Relaxed structures: MgTa2S4

Hydrostatic pressure was applied to MgTa2S4. The atoms and the lattice relaxed at each pressure.

MgTa2S4 (Imm2), relaxed in PBEsol (GPAW):
{"group": "Imm2", "cell": {"a": 3.314, "b": 13.348, "c": 5.687}, "sites": [["Mg", "2a", 0, 0, 0.0017], ["S", "4d", 0, 0.1322, 0.6775], ["S", "4d", 0, 0.3686, 0.677], ["Ta", "4d", 0, 0.2518, 0.0116]]}

MgTa2S4 (Imm2), at 4 GPa, relaxed in HSE06 (VASP):
{"group": "Imm2", "cell": {"a": 3.287, "b": 13.161, "c": 5.639}, "sites": [["Mg", "2a", 0, 0, 0.0025], ["S", "4d", 0, 0.1307, 0.6765], ["S", "4d", 0, 0.3701, 0.6777], ["Ta", "4d", 0, 0.2517, 0.0114]]}

MgTa2S4 (Imm2), at 4 GPa, relaxed in PBEsol (GPAW):
{"group": "Imm2", "cell": {"a": 3.276, "b": 13.154, "c": 5.621}, "sites": [["Mg", "2a", 0, 0, 0.0033], ["S", "4d", 0, 0.13, 0.6753], ["S", "4d", 0, 0.3703, 0.6786], ["Ta", "4d", 0, 0.2514, 0.0114]]}

MgTa2S4 (Imm2), at 8 GPa, relaxed in HSE06 (VASP):
{"group": "Imm2", "cell": {"a": 3.255, "b": 13.011, "c": 5.585}, "sites": [["Mg", "2a", 0, 0, 0.0036], ["S", "4d", 0, 0.129, 0.6748], ["S", "4d", 0, 0.3714, 0.6791], ["Ta", "4d", 0, 0.2514, 0.0113]]}

MgTa2S4 (Imm2), at 8 GPa, relaxed in PBEsol (GPAW):
{"group": "Imm2", "cell": {"a": 3.243, "b": 13.002, "c": 5.563}, "sites": [["Mg", "2a", 0, 0, 0.0043], ["S", "4d", 0, 0.1282, 0.6734], ["S", "4d", 0, 0.3718, 0.6801], ["Ta", "4d", 0, 0.2511, 0.0112]]}

MgTa2S4 (Imm2), at 8 GPa, relaxed in r2SCAN (VASP):
{"group": "Imm2", "cell": {"a": 3.274, "b": 13.02, "c": 5.613}, "sites": [["Mg", "2a", 0, 0, 0.0044], ["S", "4d", 0, 0.1286, 0.6751], ["S", "4d", 0, 0.3719, 0.6784], ["Ta", "4d", 0, 0.2516, 0.0112]]}

MgTa2S4 (Imm2), at 12 GPa, relaxed in HSE06 (VASP):
{"group": "Imm2", "cell": {"a": 3.226, "b": 12.885, "c": 5.534}, "sites": [["Mg", "2a", 0, 0, 0.9957], ["S", "4d", 0, 0.1276, 0.3268], ["S", "4d", 0, 0.3726, 0.3197], ["Ta", "4d", 0, 0.2511, 0.9888]]}

MgTa2S4 (Imm2), at 12 GPa, relaxed in PBEsol (GPAW):
{"group": "Imm2", "cell": {"a": 3.213, "b": 12.875, "c": 5.512}, "sites": [["Mg", "2a", 0, 0, 0.9951], ["S", "4d", 0, 0.1267, 0.3283], ["S", "4d", 0, 0.373, 0.3185], ["Ta", "4d", 0, 0.2507, 0.9888]]}

MgTa2S4 (Imm2), at 12 GPa, relaxed in r2SCAN (VASP):
{"group": "Imm2", "cell": {"a": 3.244, "b": 12.894, "c": 5.563}, "sites": [["Mg", "2a", 0, 0, 0.0051], ["S", "4d", 0, 0.1271, 0.6736], ["S", "4d", 0, 0.373, 0.6796], ["Ta", "4d", 0, 0.2514, 0.0111]]}

MgTa2S4 (Imm2), at 16 GPa, relaxed in HSE06 (VASP):
{"group": "Imm2", "cell": {"a": 3.199, "b": 12.777, "c": 5.49}, "sites": [["Mg", "2a", 0, 0, 0.0048], ["S", "4d", 0, 0.1263, 0.6719], ["S", "4d", 0, 0.3735, 0.6815], ["Ta", "4d", 0, 0.2508, 0.0112]]}

MgTa2S4 (Imm2), at 16 GPa, relaxed in PBEsol (GPAW):
{"group": "Imm2", "cell": {"a": 3.185, "b": 12.766, "c": 5.466}, "sites": [["Mg", "2a", 0, 0, 0.9947], ["S", "4d", 0, 0.1254, 0.3298], ["S", "4d", 0, 0.374, 0.3171], ["Ta", "4d", 0, 0.2504, 0.9888]]}

MgTa2S4 (Imm2), at 16 GPa, relaxed in r2SCAN (VASP):
{"group": "Imm2", "cell": {"a": 3.217, "b": 12.786, "c": 5.517}, "sites": [["Mg", "2a", 0, 0, 0.0055], ["S", "4d", 0, 0.1259, 0.6723], ["S", "4d", 0, 0.3739, 0.6808], ["Ta", "4d", 0, 0.2511, 0.0111]]}
